Relaxed surfaces of CrIrAu (P4/nmm)

Miller indices refer to the conventional cell with roughly a = 2.8 Å, c = 11.9 Å. A slab's termination, or an adsorbate's site, needn't be the most stable one. Unless it was free, the lattice is the bulk crystal's, which may come from another functional.

A (001) slab (4 Au, 4 Cr and 4 Ir atoms), relaxed in RPBE:
12
Lattice="3.936 0 0 0 3.9539 0 0 0 23.8678" pbc="T T F"
Au 0 0.988 7.191
Au 1.968 2.965 7.191
Cr 1.968 0.988 9.189
Cr 0 2.965 9.189
Ir 0 0.988 10.921
Ir 1.968 2.965 10.921
Ir 1.968 0.988 12.947
Ir 0 2.965 12.947
Cr 0 0.988 14.679
Cr 1.968 2.965 14.679
Au 1.968 0.988 16.677
Au 0 2.965 16.677

A (001) slab with CO added as an adsorbate (8 Au, 1 C, 8 Cr, 8 Ir and 1 O atoms), relaxed in RPBE with the first 16 atoms held:
26
Lattice="3.936 3.9539 0 -3.936 3.9539 0 0 0 23.8678" pbc="T T F"
Au 0 0.988 5.941
Au -1.968 2.965 5.941
Au 1.968 2.965 5.941
Au 0 4.942 5.941
Cr 0 2.965 7.939
Cr -1.968 4.942 7.939
Cr 1.968 4.942 7.939
Cr 0 6.919 7.939
Ir 0 0.988 9.671
Ir -1.968 2.965 9.671
Ir 1.968 2.965 9.671
Ir 0 4.942 9.671
Ir 0 2.965 11.697
Ir -1.968 4.942 11.697
Ir 1.968 4.942 11.697
Ir 0 6.919 11.697
Cr 0 1.031 13.442
Cr -1.923 2.965 13.444
Cr 1.922 2.965 13.444
Cr 0 4.9 13.441
Au -1.967 4.941 15.386
Au 1.968 4.943 15.386
Au 0 6.919 15.394
Au 0.001 2.964 15.686
C 0.007 2.958 17.739
O 0.018 2.945 18.89

A (001) slab with CO added as an adsorbate (8 Au, 1 C, 8 Cr, 8 Ir and 1 O atoms), relaxed in RPBE with the first 16 atoms held:
26
Lattice="3.936 3.9539 0 -3.936 3.9539 0 0 0 23.8678" pbc="T T F"
Au 0 0.988 5.941
Au -1.968 2.965 5.941
Au 1.968 2.965 5.941
Au 0 4.942 5.941
Cr 0 2.965 7.939
Cr -1.968 4.942 7.939
Cr 1.968 4.942 7.939
Cr 0 6.919 7.939
Ir 0 0.988 9.671
Ir -1.968 2.965 9.671
Ir 1.968 2.965 9.671
Ir 0 4.942 9.671
Ir 0 2.965 11.697
Ir -1.968 4.942 11.697
Ir 1.968 4.942 11.697
Ir 0 6.919 11.697
Cr 0 0.988 13.434
Cr -1.968 2.965 13.434
Cr 1.968 2.965 13.434
Cr 0 4.943 13.434
Au 0 2.965 15.433
Au -1.968 4.942 15.433
Au 1.968 4.942 15.433
Au 0 6.919 15.434
C 0 1.292 20.003
O 0 2.387 20.319

A (001) slab (8 Au, 8 Cr and 8 Ir atoms), relaxed in RPBE with the first 16 atoms held:
24
Lattice="3.936 3.9539 0 -3.936 3.9539 0 0 0 23.8678" pbc="T T F"
Au 0 0.988 5.941
Au -1.968 2.965 5.941
Au 1.968 2.965 5.941
Au 0 4.942 5.941
Cr 0 2.965 7.939
Cr -1.968 4.942 7.939
Cr 1.968 4.942 7.939
Cr 0 6.919 7.939
Ir 0 0.988 9.671
Ir -1.968 2.965 9.671
Ir 1.968 2.965 9.671
Ir 0 4.942 9.671
Ir 0 2.965 11.697
Ir -1.968 4.942 11.697
Ir 1.968 4.942 11.697
Ir 0 6.919 11.697
Cr 0.001 0.988 13.435
Cr -1.967 2.965 13.435
Cr 1.968 2.965 13.434
Cr 0.001 4.943 13.434
Au 0.001 2.964 15.439
Au -1.967 4.941 15.433
Au 1.968 4.943 15.433
Au 0 6.919 15.432
